Relaxed structures: I4/mmm NbPd3(001) on Cm InGa3N4(010) [wurtzite (11-20)]

4 cells of NbPd3(001) on 1 of InGa3N4(010), with [110] along [001]; the film is strained by +3.0% and −3.2% in the plane and +0.2% along its normal. The learned potential PET-MAD placed the film on the substrate, for up to three pairs of terminations. DFT then relaxed up to 6 Å on each side of the interface, with the rest of the substrate held and the rest of the film rigid, and the same atoms of each slab alone.

The interface (42 Ga, 14 In, 56 N, 12 Nb and 36 Pd atoms), relaxed in r2SCAN+rVV10:
160
Lattice="5.6767 0 0 0.0513 10.6655 0 0 0 48" pbc="T T F"
N 0.993 0.773 7.281
In 2.765 5.261 7.434
N 0.87 6.091 7.439
N 2.895 3.227 7.494
N 2.797 8.745 7.623
Ga 1.182 2.551 7.736
Ga 2.637 10.587 7.705
Ga 1.158 7.874 7.786
In 5.63 0.019 8.956
Ga 5.699 5.362 9.023
N 3.924 6.105 8.985
N 3.65 0.702 9.098
Ga 3.817 2.658 9.073
N 0.016 3.348 9.085
Ga 3.828 8.039 9.093
N 5.69 8.57 9.151
Ga 2.792 0.013 10.739
N 1.018 0.766 10.666
N 2.871 3.216 10.729
In 2.882 5.346 10.683
N 0.857 5.998 10.706
N 2.851 8.668 10.746
Ga 0.97 2.702 10.752
Ga 0.977 7.957 10.762
In 0.002 0 12.345
N 3.672 0.67 12.345
Ga 3.78 2.625 12.345
N 5.662 3.346 12.345
Ga 5.674 5.354 12.345
N 3.914 6.117 12.345
Ga 3.816 8.043 12.345
N 0.043 8.541 12.345
Ga 2.81 0.021 13.976
N 1.05 0.784 13.976
Ga 0.952 2.711 13.976
N 2.856 3.208 13.976
In 2.866 5.333 13.976
N 0.859 6.002 13.976
Ga 0.968 7.957 13.976
N 2.85 8.679 13.976
In 0.002 0 15.608
N 3.672 0.67 15.608
Ga 3.78 2.625 15.608
N 5.662 3.346 15.608
Ga 5.674 5.354 15.608
N 3.914 6.117 15.608
Ga 3.816 8.043 15.608
N 0.043 8.541 15.608
Ga 2.81 0.021 17.24
N 1.05 0.784 17.24
Ga 0.952 2.711 17.24
N 2.856 3.208 17.24
In 2.866 5.333 17.24
N 0.859 6.002 17.24
Ga 0.968 7.957 17.24
N 2.85 8.679 17.24
In 0.002 0 18.872
N 3.672 0.67 18.872
Ga 3.78 2.625 18.872
N 5.662 3.346 18.872
Ga 5.674 5.354 18.872
N 3.914 6.117 18.872
Ga 3.816 8.043 18.872
N 0.043 8.541 18.872
Ga 2.81 0.021 20.503
N 1.05 0.784 20.503
Ga 0.952 2.711 20.503
N 2.856 3.208 20.503
In 2.866 5.333 20.503
N 0.859 6.002 20.503
Ga 0.968 7.957 20.503
N 2.85 8.679 20.503
In 0.002 0 22.135
N 3.672 0.67 22.135
Ga 3.78 2.625 22.135
N 5.662 3.346 22.135
Ga 5.674 5.354 22.135
N 3.914 6.117 22.135
Ga 3.816 8.043 22.135
N 0.043 8.541 22.135
Ga 2.81 0.021 23.767
N 1.05 0.784 23.767
Ga 0.952 2.711 23.767
N 2.856 3.208 23.767
In 2.866 5.333 23.767
N 0.859 6.002 23.767
Ga 0.968 7.957 23.767
N 2.85 8.679 23.767
N 3.671 0.678 25.39
Ga 3.793 2.632 25.379
N 5.664 3.352 25.375
Ga 5.657 5.356 25.391
N 3.889 6.104 25.438
Ga 3.829 8.031 25.384
N 0.05 8.537 25.389
In 5.72 10.658 25.394
Ga 2.811 0.024 27.016
N 1.055 0.796 27.004
Ga 0.972 2.721 26.986
N 2.854 3.237 26.974
N 0.836 6.027 27.01
Ga 0.993 7.974 27.02
N 2.869 8.69 26.992
In 2.837 5.349 27.107
N 3.642 0.713 28.622
Ga 3.748 2.71 28.61
N 5.672 3.353 28.556
Ga 3.817 8.121 28.629
N 0.085 8.576 28.614
In 0.079 0.121 28.699
Ga 0.033 5.397 28.651
N 3.869 6.127 28.752
Nb 3.308 0.639 30.635
Nb 0.417 3.247 30.591
Nb 0.504 8.545 30.634
Nb 3.385 5.989 30.691
Pd 3.152 3.338 30.862
Pd 0.71 5.945 30.886
Pd 3.211 8.696 30.885
Pd 0.637 0.67 31.037
Pd 4.769 4.637 32.729
Pd 4.795 7.302 32.739
Pd 4.726 1.986 32.778
Pd 4.787 9.963 32.773
Pd 1.931 1.997 32.913
Pd 1.933 4.643 32.902
Pd 1.952 7.313 32.864
Pd 1.972 9.972 32.92
Pd 3.356 0.646 34.802
Nb 0.466 0.655 34.777
Pd 0.471 3.316 34.796
Nb 3.369 3.325 34.795
Nb 0.502 5.983 34.777
Pd 3.388 5.983 34.788
Pd 0.511 8.639 34.796
Nb 3.405 8.643 34.792
Pd 1.921 1.985 36.778
Pd 4.759 1.984 36.776
Pd 1.933 4.651 36.776
Pd 4.773 4.651 36.778
Pd 1.947 7.317 36.778
Pd 4.784 7.317 36.776
Pd 1.959 9.983 36.776
Pd 4.798 9.984 36.778
Pd 0.494 0.652 38.784
Nb 3.338 0.652 38.801
Nb 0.512 3.318 38.801
Pd 3.345 3.318 38.784
Pd 0.519 5.985 38.784
Nb 3.363 5.985 38.801
Nb 0.538 8.651 38.801
Pd 3.37 8.651 38.784
Pd 1.921 1.986 40.656
Pd 4.761 1.986 40.656
Pd 1.935 4.652 40.656
Pd 4.772 4.652 40.656
Pd 1.947 7.318 40.656
Pd 4.787 7.318 40.656
Pd 1.961 9.985 40.656
Pd 4.798 9.985 40.656

The strained slab of I4/mmm NbPd3(001) alone (12 Nb and 36 Pd atoms), relaxed in r2SCAN+rVV10:
48
Lattice="5.6767 0 0 0.0513 10.6655 0 0 0 23.04" pbc="T T F"
Pd 0.527 0.642 6.597
Nb 3.377 0.64 6.631
Nb 0.553 3.307 6.631
Pd 3.377 3.308 6.597
Pd 0.553 5.975 6.597
Nb 3.403 5.974 6.631
Nb 0.576 8.64 6.631
Pd 3.405 8.64 6.597
Pd 1.958 1.974 8.578
Pd 4.796 1.975 8.581
Pd 1.971 4.641 8.582
Pd 4.809 4.64 8.577
Pd 1.984 7.307 8.578
Pd 4.822 7.308 8.582
Pd 1.996 9.974 8.582
Pd 4.835 9.973 8.578
Nb 0.532 0.641 10.61
Pd 3.372 0.641 10.585
Pd 0.546 3.308 10.585
Nb 3.383 3.307 10.61
Nb 0.557 5.973 10.61
Pd 3.398 5.973 10.585
Pd 0.572 8.64 10.585
Nb 3.408 8.64 10.61
Pd 1.959 1.974 12.572
Pd 4.796 1.974 12.57
Pd 1.971 4.64 12.57
Pd 4.81 4.64 12.572
Pd 1.984 7.307 12.572
Pd 4.822 7.306 12.57
Pd 1.996 9.973 12.57
Pd 4.836 9.973 12.572
Pd 0.531 0.642 14.578
Nb 3.375 0.642 14.595
Nb 0.55 3.308 14.595
Pd 3.382 3.308 14.578
Pd 0.557 5.974 14.578
Nb 3.401 5.974 14.595
Nb 0.575 8.641 14.595
Pd 3.408 8.641 14.578
Pd 1.959 1.975 16.45
Pd 4.798 1.975 16.45
Pd 1.973 4.642 16.45
Pd 4.81 4.641 16.45
Pd 1.984 7.308 16.45
Pd 4.824 7.308 16.45
Pd 1.998 9.974 16.45
Pd 4.835 9.974 16.45
